Relaxed surfaces of Ca2Ir2O7 (Fd-3m)

Miller indices refer to the conventional cell with roughly a = 10.3 Å. A slab's termination, or an adsorbate's site, needn't be the most stable one. Unless it was free, the lattice is the bulk crystal's, which may come from another functional.

A (111) slab with H added as an adsorbate (8 Ca, 1 H, 8 Ir and 28 O atoms, net moment 1.5 μB), relaxed in RPBE with the first 32 atoms held:
45
Lattice="7.3352 0 0 -3.6676 6.3525 0 0 0 25.5012" pbc="T T F"
O 1.834 1.506 6.291
O 0.387 4.011 6.291
O 3.28 4.011 6.291
Ir 0.05 2.146 6.714
Ir 3.618 2.146 6.714
Ir 1.834 5.236 6.714
Ca -1.834 5.294 6.689
O 4.03 0.209 6.798
O 6.973 0.209 6.798
O 5.501 2.758 6.798
O 0.342 2.315 8.65
O 3.325 2.315 8.65
O 1.834 4.899 8.65
O -1.834 5.294 8.817
Ca 0 0 9.682
Ca 3.668 0 9.682
Ca -1.834 3.176 9.682
Ir 1.834 3.176 9.682
O 5.501 1.059 10.431
O 1.834 1.512 10.752
O 0.393 4.008 10.752
O 3.275 4.008 10.752
O -1.834 3.63 12.249
O -3.275 6.126 12.249
O -0.393 6.126 12.249
Ir 1.834 1.059 12.677
Ca 5.501 1.059 12.677
Ir 0 4.235 12.677
Ir 3.668 4.235 12.677
O 0.393 2.344 13.105
O 3.275 2.344 13.105
O 1.834 4.84 13.105
O 1.834 0.638 14.598
O -0.365 4.446 14.598
O 4.032 4.446 14.598
O 5.501 1.059 14.964
Ca -0.022 2.105 15.619
Ca 3.69 2.105 15.619
Ca 1.834 5.319 15.619
Ir -1.834 5.294 15.788
O 1.834 3.177 16.657
O -1.834 3.662 16.664
O -3.247 6.11 16.663
O -0.42 6.11 16.663
H 1.834 3.176 17.626

A (111) slab with O added as an adsorbate (8 Ca, 8 Ir and 29 O atoms, net moment 0.4 μB), relaxed in RPBE with the first 30 atoms held:
45
Lattice="7.3352 0 0 -3.6676 6.3525 0 0 0 25.5012" pbc="T T F"
O -1.834 3.682 6.344
O -3.23 6.1 6.344
O -0.438 6.1 6.344
O 1.834 3.176 6.659
Ir -1.834 5.294 7.226
Ca 0.01 2.123 7.293
Ca 3.658 2.123 7.293
Ca 1.834 5.283 7.293
O 5.501 1.059 8.027
O 1.834 0.592 8.43
O -0.404 4.468 8.43
O 4.072 4.468 8.43
O 0.393 2.344 9.896
O 3.275 2.344 9.896
O 1.834 4.84 9.896
Ir 1.834 1.059 10.324
Ca 5.501 1.059 10.324
Ir 0 4.235 10.324
Ir 3.668 4.235 10.324
O -1.834 3.63 10.752
O -3.275 6.126 10.752
O -0.393 6.126 10.752
O 1.834 1.512 12.249
O 0.393 4.008 12.249
O 3.275 4.008 12.249
O 5.501 1.059 12.57
Ca 0 0 13.319
Ca 3.668 0 13.319
Ca -1.834 3.176 13.319
Ir 1.834 3.176 13.319
O -1.847 5.302 14.139
O 0.32 2.347 14.303
O 1.795 4.902 14.303
O 3.221 2.375 14.499
O 4.059 0.171 15.935
O 5.549 2.751 15.935
O 6.994 0.197 16.06
Ir 0.107 2.11 16.225
Ir 1.894 5.205 16.225
Ca -1.791 5.269 16.276
Ir 3.726 2.084 16.433
O 0.483 3.956 16.664
O 1.854 1.459 16.754
O 3.332 4.017 16.754
O 4.173 1.826 18.138

A (111) slab with CO added as an adsorbate (1 C, 8 Ca, 8 Ir and 29 O atoms, net moment 0.6 μB), relaxed in RPBE with the first 32 atoms held:
46
Lattice="7.3352 0 0 -3.6676 6.3525 0 0 0 25.5012" pbc="T T F"
O 1.834 1.506 6.291
O 0.387 4.011 6.291
O 3.28 4.011 6.291
Ir 0.05 2.146 6.714
Ir 3.618 2.146 6.714
Ir 1.834 5.236 6.714
Ca -1.834 5.294 6.689
O 4.03 0.209 6.798
O 6.973 0.209 6.798
O 5.501 2.758 6.798
O 0.342 2.315 8.65
O 3.325 2.315 8.65
O 1.834 4.899 8.65
O -1.834 5.294 8.817
Ca 0 0 9.682
Ca 3.668 0 9.682
Ca -1.834 3.176 9.682
Ir 1.834 3.176 9.682
O 5.501 1.059 10.431
O 1.834 1.512 10.752
O 0.393 4.008 10.752
O 3.275 4.008 10.752
O -1.834 3.63 12.249
O -3.275 6.126 12.249
O -0.393 6.126 12.249
Ir 1.834 1.059 12.677
Ca 5.501 1.059 12.677
Ir 0 4.235 12.677
Ir 3.668 4.235 12.677
O 0.393 2.344 13.105
O 3.275 2.344 13.105
O 1.834 4.84 13.105
O -0.453 4.538 14.543
O 1.873 0.739 14.658
O 4.046 4.364 14.668
O 5.513 1.058 14.965
Ca 0.034 2.001 15.488
Ca 3.757 2.067 15.601
Ir -1.701 5.404 15.749
Ca 1.89 5.357 15.715
O -3.18 6.006 16.63
O -0.293 6.272 16.634
O -1.339 3.72 16.907
O 0.947 3.556 16.964
C -0.15 3.771 17.7
O -0.219 3.895 18.901

A (111) slab (8 Ca, 8 Ir and 28 O atoms, net moment 0.6 μB), relaxed in RPBE with the first 32 atoms held:
44
Lattice="7.3352 0 0 -3.6676 6.3525 0 0 0 25.5012" pbc="T T F"
O 1.834 1.506 6.291
O 0.387 4.011 6.291
O 3.28 4.011 6.291
Ir 0.05 2.146 6.714
Ir 3.618 2.146 6.714
Ir 1.834 5.236 6.714
Ca -1.834 5.294 6.689
O 4.03 0.209 6.798
O 6.973 0.209 6.798
O 5.501 2.758 6.798
O 0.342 2.315 8.65
O 3.325 2.315 8.65
O 1.834 4.899 8.65
O -1.834 5.294 8.817
Ca 0 0 9.682
Ca 3.668 0 9.682
Ca -1.834 3.176 9.682
Ir 1.834 3.176 9.682
O 5.501 1.059 10.431
O 1.834 1.512 10.752
O 0.393 4.008 10.752
O 3.275 4.008 10.752
O -1.834 3.63 12.249
O -3.275 6.126 12.249
O -0.393 6.126 12.249
Ir 1.834 1.059 12.677
Ca 5.501 1.059 12.677
Ir 0 4.235 12.677
Ir 3.668 4.235 12.677
O 0.393 2.344 13.105
O 3.275 2.344 13.105
O 1.834 4.84 13.105
O 1.832 0.592 14.571
O -0.406 4.47 14.57
O 4.072 4.469 14.571
O 5.501 1.059 14.974
Ca 0.011 2.121 15.708
Ca 3.658 2.123 15.708
Ca 1.833 5.283 15.709
Ir -1.834 5.293 15.775
O 1.833 3.176 16.342
O -1.834 3.681 16.658
O -3.23 6.1 16.656
O -0.438 6.101 16.658

A (111) slab with OH added as an adsorbate (8 Ca, 1 H, 8 Ir and 29 O atoms, net moment 0.4 μB), relaxed in RPBE with the first 30 atoms held:
46
Lattice="7.3352 0 0 -3.6676 6.3525 0 0 0 25.5012" pbc="T T F"
O -1.834 3.682 6.344
O -3.23 6.1 6.344
O -0.438 6.1 6.344
O 1.834 3.176 6.659
Ir -1.834 5.294 7.226
Ca 0.01 2.123 7.293
Ca 3.658 2.123 7.293
Ca 1.834 5.283 7.293
O 5.501 1.059 8.027
O 1.834 0.592 8.43
O -0.404 4.468 8.43
O 4.072 4.468 8.43
O 0.393 2.344 9.896
O 3.275 2.344 9.896
O 1.834 4.84 9.896
Ir 1.834 1.059 10.324
Ca 5.501 1.059 10.324
Ir 0 4.235 10.324
Ir 3.668 4.235 10.324
O -1.834 3.63 10.752
O -3.275 6.126 10.752
O -0.393 6.126 10.752
O 1.834 1.512 12.249
O 0.393 4.008 12.249
O 3.275 4.008 12.249
O 5.501 1.059 12.57
Ca 0 0 13.319
Ca 3.668 0 13.319
Ca -1.834 3.176 13.319
Ir 1.834 3.176 13.319
O -1.846 5.302 14.151
O 0.333 2.333 14.319
O 1.823 4.898 14.32
O 3.271 2.34 14.413
O 4.037 0.199 15.988
O 5.512 2.752 15.977
O 6.986 0.202 16.102
Ir 0.062 2.133 16.235
Ir 1.85 5.231 16.237
Ca -1.808 5.279 16.285
Ir 3.656 2.124 16.373
O 1.831 1.499 16.743
O 0.407 3.998 16.658
O 3.284 4.016 16.742
O 4.199 1.814 18.258
H 3.533 2.224 18.837

A (111) slab (8 Ca, 8 Ir and 28 O atoms, net moment 0.4 μB), relaxed in r2SCAN with the first 22 atoms held:
44
Lattice="7.2052 0 0 -3.6026 6.2399 0 0 0 25.3128" pbc="T T F"
O -1.801 3.594 6.341
O -3.192 6.003 6.341
O -0.411 6.003 6.341
O 1.801 3.12 6.666
Ir -1.801 5.2 7.187
Ca 0.004 2.082 7.286
Ca 3.599 2.082 7.286
Ca 1.801 5.195 7.286
O 5.404 1.04 8.015
O 1.801 0.593 8.378
O -0.387 4.383 8.378
O 3.99 4.383 8.378
O 0.381 2.3 9.823
O 3.221 2.3 9.823
O 1.801 4.759 9.823
Ir 1.801 1.04 10.247
Ca 5.404 1.04 10.247
Ir 0 4.16 10.247
Ir 3.603 4.16 10.247
O -1.801 3.56 10.671
O -3.221 6.02 10.671
O -0.381 6.02 10.671
O 1.801 1.465 12.151
O 0.368 3.947 12.151
O 3.235 3.947 12.151
O 5.404 1.04 12.462
Ca -1.801 3.138 13.119
Ca -3.587 6.231 13.119
Ca -0.016 6.231 13.119
Ir 1.801 3.12 13.207
O -1.801 5.2 13.992
O 0.327 2.269 14.187
O 3.276 2.269 14.187
O 1.801 4.823 14.187
O 3.939 0.194 15.917
O 6.869 0.194 15.917
O 5.404 2.731 15.917
Ir 0.045 2.106 16.076
Ir 3.557 2.106 16.076
Ir 1.801 5.147 16.076
Ca -1.801 5.2 16.093
O 1.801 1.467 16.506
O 0.37 3.946 16.506
O 3.233 3.946 16.506

A (111) slab (8 Ca, 8 Ir and 28 O atoms, net moment 0.3 μB), relaxed in r2SCAN with the first 22 atoms held:
44
Lattice="7.2052 0 0 -3.6026 6.2399 0 0 0 25.3128" pbc="T T F"
O 1.801 1.469 6.295
O 0.372 3.945 6.295
O 3.231 3.945 6.295
Ir 0.047 2.107 6.735
Ir 3.555 2.107 6.735
Ir 1.801 5.145 6.735
Ca -1.801 5.2 6.715
O 3.934 0.191 6.939
O 6.874 0.191 6.939
O 5.404 2.737 6.939
O 0.329 2.27 8.629
O 3.274 2.27 8.629
O 1.801 4.82 8.629
O -1.801 5.2 8.815
Ca 0 0 9.625
Ca 3.603 0 9.625
Ca -1.801 3.12 9.625
Ir 1.801 3.12 9.625
O 5.404 1.04 10.36
O 1.801 1.479 10.671
O 0.381 3.94 10.671
O 3.222 3.94 10.671
O -1.801 3.552 12.113
O -3.228 6.024 12.113
O -0.374 6.024 12.113
Ir 1.801 1.042 12.561
Ca 5.404 1.04 12.568
Ir 0.002 4.159 12.561
Ir 3.601 4.159 12.561
O 0.375 2.297 12.988
O 3.228 2.297 12.988
O 1.801 4.767 12.988
O 1.801 0.588 14.427
O -0.392 4.386 14.427
O 3.994 4.386 14.427
O 5.404 1.04 14.802
Ca 0.004 2.082 15.525
Ca 3.599 2.082 15.525
Ca 1.801 5.196 15.525
Ir -1.801 5.2 15.621
O 1.801 3.12 16.141
O -1.801 3.595 16.468
O -3.191 6.002 16.468
O -0.411 6.002 16.468

A (111) slab with H added as an adsorbate (8 Ca, 1 H, 8 Ir and 28 O atoms, net moment 1.2 μB), relaxed in r2SCAN with the first 22 atoms held:
45
Lattice="7.2052 0 0 -3.6026 6.2399 0 0 0 25.3128" pbc="T T F"
O 1.801 1.469 6.295
O 0.372 3.945 6.295
O 3.231 3.945 6.295
Ir 0.047 2.107 6.735
Ir 3.555 2.107 6.735
Ir 1.801 5.145 6.735
Ca -1.801 5.2 6.715
O 3.934 0.191 6.939
O 6.874 0.191 6.939
O 5.404 2.737 6.939
O 0.329 2.27 8.629
O 3.274 2.27 8.629
O 1.801 4.82 8.629
O -1.801 5.2 8.815
Ca 0 0 9.625
Ca 3.603 0 9.625
Ca -1.801 3.12 9.625
Ir 1.801 3.12 9.625
O 5.404 1.04 10.36
O 1.801 1.479 10.671
O 0.381 3.94 10.671
O 3.222 3.94 10.671
O -1.802 3.551 12.139
O -3.23 6.025 12.138
O -0.373 6.025 12.139
Ir 1.801 1.04 12.565
Ca 5.403 1.04 12.56
Ir 0 4.16 12.565
Ir 3.602 4.16 12.565
O 0.369 2.294 13
O 3.232 2.294 13
O 1.801 4.773 13
O 1.8 0.629 14.458
O -0.356 4.365 14.458
O 3.958 4.366 14.458
O 5.403 1.04 14.794
Ca -0.018 2.07 15.455
Ca 3.619 2.071 15.456
Ca 1.801 5.22 15.455
Ir -1.802 5.2 15.631
O 1.8 3.12 16.468
O -1.802 3.579 16.478
O -3.205 6.011 16.479
O -0.398 6.011 16.478
H 1.802 3.12 17.429

A (111) slab with O2H added as an adsorbate (8 Ca, 1 H, 8 Ir and 30 O atoms, net moment 1.3 μB), relaxed in r2SCAN with the first 22 atoms held:
47
Lattice="7.2052 0 0 -3.6026 6.2399 0 0 0 25.3128" pbc="T T F"
O -1.801 3.594 6.341
O -3.192 6.003 6.341
O -0.411 6.003 6.341
O 1.801 3.12 6.666
Ir -1.801 5.2 7.187
Ca 0.004 2.082 7.286
Ca 3.599 2.082 7.286
Ca 1.801 5.195 7.286
O 5.404 1.04 8.015
O 1.801 0.593 8.378
O -0.387 4.383 8.378
O 3.99 4.383 8.378
O 0.381 2.3 9.823
O 3.221 2.3 9.823
O 1.801 4.759 9.823
Ir 1.801 1.04 10.247
Ca 5.404 1.04 10.247
Ir 0 4.16 10.247
Ir 3.603 4.16 10.247
O -1.801 3.56 10.671
O -3.221 6.02 10.671
O -0.381 6.02 10.671
O 1.794 1.463 12.146
O 0.367 3.932 12.134
O 3.23 3.93 12.127
O 5.419 1.048 12.445
Ca 0.031 0.039 13.192
Ca 3.59 0.033 13.163
Ca -1.78 3.117 13.218
Ir 1.803 3.112 13.177
O -1.791 5.206 13.985
O 1.812 4.845 14.106
O 3.271 2.349 14.209
O 0.396 2.319 14.286
O 4.001 0.194 15.628
O 5.419 2.692 15.721
O 6.894 0.128 15.752
Ir 1.812 5.109 15.994
Ir 3.598 2.036 16.12
Ca -1.777 5.156 16.109
Ir 0.023 2.03 16.223
O 1.82 1.392 16.467
O 3.194 3.891 16.51
O 0.395 3.963 16.523
O -0.475 1.799 17.91
O 4.02 1.697 17.963
H 4.993 1.69 18.091

A (111) slab with O2H added as an adsorbate (8 Ca, 1 H, 8 Ir and 30 O atoms, net moment 1.6 μB), relaxed in r2SCAN with the first 22 atoms held:
47
Lattice="7.2052 0 0 -3.6026 6.2399 0 0 0 25.3128" pbc="T T F"
O 1.801 1.469 6.295
O 0.372 3.945 6.295
O 3.231 3.945 6.295
Ir 0.047 2.107 6.735
Ir 3.555 2.107 6.735
Ir 1.801 5.145 6.735
Ca -1.801 5.2 6.715
O 3.934 0.191 6.939
O 6.874 0.191 6.939
O 5.404 2.737 6.939
O 0.329 2.27 8.629
O 3.274 2.27 8.629
O 1.801 4.82 8.629
O -1.801 5.2 8.815
Ca 0 0 9.625
Ca 3.603 0 9.625
Ca -1.801 3.12 9.625
Ir 1.801 3.12 9.625
O 5.404 1.04 10.36
O 1.801 1.479 10.671
O 0.381 3.94 10.671
O 3.222 3.94 10.671
O -1.794 3.543 12.139
O -3.234 6.021 12.121
O -0.371 6.016 12.12
Ir 1.806 1.033 12.559
Ca 5.416 1.039 12.56
Ir 0.012 4.156 12.573
Ir 3.603 4.154 12.564
O 0.384 2.295 13.023
O 3.246 2.282 12.996
O 1.807 4.772 13.006
O 1.8 0.583 14.424
O 3.937 4.343 14.46
O -0.331 4.37 14.477
O 5.41 1.036 14.793
Ca -0.041 2.042 15.525
Ca 3.652 2.092 15.457
Ca 1.774 5.245 15.492
Ir -1.808 5.192 15.612
O 1.796 3.138 16.408
O -1.786 3.574 16.441
O -3.227 5.981 16.452
O -0.457 6.073 16.53
O 2.502 2.684 17.582
H 2.22 0.826 17.732
O 1.766 1.607 18.138

A (111) slab with C added as an adsorbate (1 C, 8 Ca, 8 Ir and 28 O atoms, net moment 0.6 μB), relaxed in RPBE with the first 30 atoms held:
45
Lattice="7.3352 0 0 -3.6676 6.3525 0 0 0 25.5012" pbc="T T F"
O -1.834 3.682 6.344
O -3.23 6.1 6.344
O -0.438 6.1 6.344
O 1.834 3.176 6.659
Ir -1.834 5.294 7.226
Ca 0.01 2.123 7.293
Ca 3.658 2.123 7.293
Ca 1.834 5.283 7.293
O 5.501 1.059 8.027
O 1.834 0.592 8.43
O -0.404 4.468 8.43
O 4.072 4.468 8.43
O 0.393 2.344 9.896
O 3.275 2.344 9.896
O 1.834 4.84 9.896
Ir 1.834 1.059 10.324
Ca 5.501 1.059 10.324
Ir 0 4.235 10.324
Ir 3.668 4.235 10.324
O -1.834 3.63 10.752
O -3.275 6.126 10.752
O -0.393 6.126 10.752
O 1.834 1.512 12.249
O 0.393 4.008 12.249
O 3.275 4.008 12.249
O 5.501 1.059 12.57
Ca 0 0 13.319
Ca 3.668 0 13.319
Ca -1.834 3.176 13.319
Ir 1.834 3.176 13.319
O -1.848 5.302 14.136
O 3.321 2.319 14.327
O 0.367 2.363 14.405
O 1.803 4.854 14.405
O 7.169 0.096 16.045
O 3.967 0.204 15.993
O 5.475 2.813 15.988
Ir 3.601 2.155 16.24
Ca -1.678 5.203 16.251
Ir 0.038 2.212 16.415
Ir 1.771 5.214 16.416
O 1.856 1.551 16.785
O 3.253 3.97 16.784
O 0.298 4.062 16.982
C 6.598 0.426 17.175

A (111) slab with C added as an adsorbate (1 C, 8 Ca, 8 Ir and 28 O atoms, net moment 1.1 μB), relaxed in RPBE with the first 32 atoms held:
45
Lattice="7.3352 0 0 -3.6676 6.3525 0 0 0 25.5012" pbc="T T F"
O 1.834 1.506 6.291
O 0.387 4.011 6.291
O 3.28 4.011 6.291
Ir 0.05 2.146 6.714
Ir 3.618 2.146 6.714
Ir 1.834 5.236 6.714
Ca -1.834 5.294 6.689
O 4.03 0.209 6.798
O 6.973 0.209 6.798
O 5.501 2.758 6.798
O 0.342 2.315 8.65
O 3.325 2.315 8.65
O 1.834 4.899 8.65
O -1.834 5.294 8.817
Ca 0 0 9.682
Ca 3.668 0 9.682
Ca -1.834 3.176 9.682
Ir 1.834 3.176 9.682
O 5.501 1.059 10.431
O 1.834 1.512 10.752
O 0.393 4.008 10.752
O 3.275 4.008 10.752
O -1.834 3.63 12.249
O -3.275 6.126 12.249
O -0.393 6.126 12.249
Ir 1.834 1.059 12.677
Ca 5.501 1.059 12.677
Ir 0 4.235 12.677
Ir 3.668 4.235 12.677
O 0.393 2.344 13.105
O 3.275 2.344 13.105
O 1.834 4.84 13.105
O 1.834 0.591 14.609
O -0.293 4.447 14.689
O 3.96 4.447 14.689
O 5.502 1.01 15.018
Ca 1.834 5.303 15.372
Ca -0.152 2.234 15.599
Ca 3.821 2.234 15.6
Ir -1.834 5.263 15.684
O -1.833 3.632 16.691
O 0.713 0.247 17.012
O 2.956 0.246 17.011
C 1.835 0.939 17.15
O 1.835 2.216 17.205

A (111) slab with Cl added as an adsorbate (8 Ca, 1 Cl, 8 Ir and 28 O atoms, net moment 0.4 μB), relaxed in RPBE with the first 30 atoms held:
45
Lattice="7.3352 0 0 -3.6676 6.3525 0 0 0 25.5012" pbc="T T F"
O -1.834 3.682 6.344
O -3.23 6.1 6.344
O -0.438 6.1 6.344
O 1.834 3.176 6.659
Ir -1.834 5.294 7.226
Ca 0.01 2.123 7.293
Ca 3.658 2.123 7.293
Ca 1.834 5.283 7.293
O 5.501 1.059 8.027
O 1.834 0.592 8.43
O -0.404 4.468 8.43
O 4.072 4.468 8.43
O 0.393 2.344 9.896
O 3.275 2.344 9.896
O 1.834 4.84 9.896
Ir 1.834 1.059 10.324
Ca 5.501 1.059 10.324
Ir 0 4.235 10.324
Ir 3.668 4.235 10.324
O -1.834 3.63 10.752
O -3.275 6.126 10.752
O -0.393 6.126 10.752
O 1.834 1.512 12.249
O 0.393 4.008 12.249
O 3.275 4.008 12.249
O 5.501 1.059 12.57
Ca 0 0 13.319
Ca 3.668 0 13.319
Ca -1.834 3.176 13.319
Ir 1.834 3.176 13.319
O -1.844 5.301 14.159
O 0.34 2.324 14.319
O 1.826 4.897 14.319
O 3.277 2.337 14.399
O 4.053 0.202 15.967
O 5.52 2.739 15.953
O 6.992 0.2 16.09
Ir 0.069 2.133 16.233
Ir 1.856 5.23 16.231
Ca -1.805 5.278 16.302
Ir 3.665 2.121 16.365
O 0.408 4 16.639
O 1.836 1.503 16.722
O 3.288 4.015 16.713
Cl 4.335 1.749 18.593

A (111) slab with Cl added as an adsorbate (8 Ca, 1 Cl, 8 Ir and 28 O atoms, net moment 0.4 μB), relaxed in RPBE with the first 30 atoms held:
45
Lattice="7.3352 0 0 -3.6676 6.3525 0 0 0 25.5012" pbc="T T F"
O -1.834 3.682 6.344
O -3.23 6.1 6.344
O -0.438 6.1 6.344
O 1.834 3.176 6.659
Ir -1.834 5.294 7.226
Ca 0.01 2.123 7.293
Ca 3.658 2.123 7.293
Ca 1.834 5.283 7.293
O 5.501 1.059 8.027
O 1.834 0.592 8.43
O -0.404 4.468 8.43
O 4.072 4.468 8.43
O 0.393 2.344 9.896
O 3.275 2.344 9.896
O 1.834 4.84 9.896
Ir 1.834 1.059 10.324
Ca 5.501 1.059 10.324
Ir 0 4.235 10.324
Ir 3.668 4.235 10.324
O -1.834 3.63 10.752
O -3.275 6.126 10.752
O -0.393 6.126 10.752
O 1.834 1.512 12.249
O 0.393 4.008 12.249
O 3.275 4.008 12.249
O 5.501 1.059 12.57
Ca 0 0 13.319
Ca 3.668 0 13.319
Ca -1.834 3.176 13.319
Ir 1.834 3.176 13.319
O -1.834 5.318 14.171
O 1.834 4.894 14.33
O 0.419 2.281 14.382
O 3.248 2.281 14.382
O 5.501 2.644 15.65
O 4.017 0.191 16.078
O 6.985 0.191 16.078
Ir 1.834 5.217 16.239
Ir -0.02 2.136 16.293
Ir 3.687 2.136 16.293
Ca -1.834 5.36 16.322
O 0.346 4.015 16.652
O 3.322 4.015 16.652
O 1.834 1.567 16.841
Cl 5.501 1.99 18.318
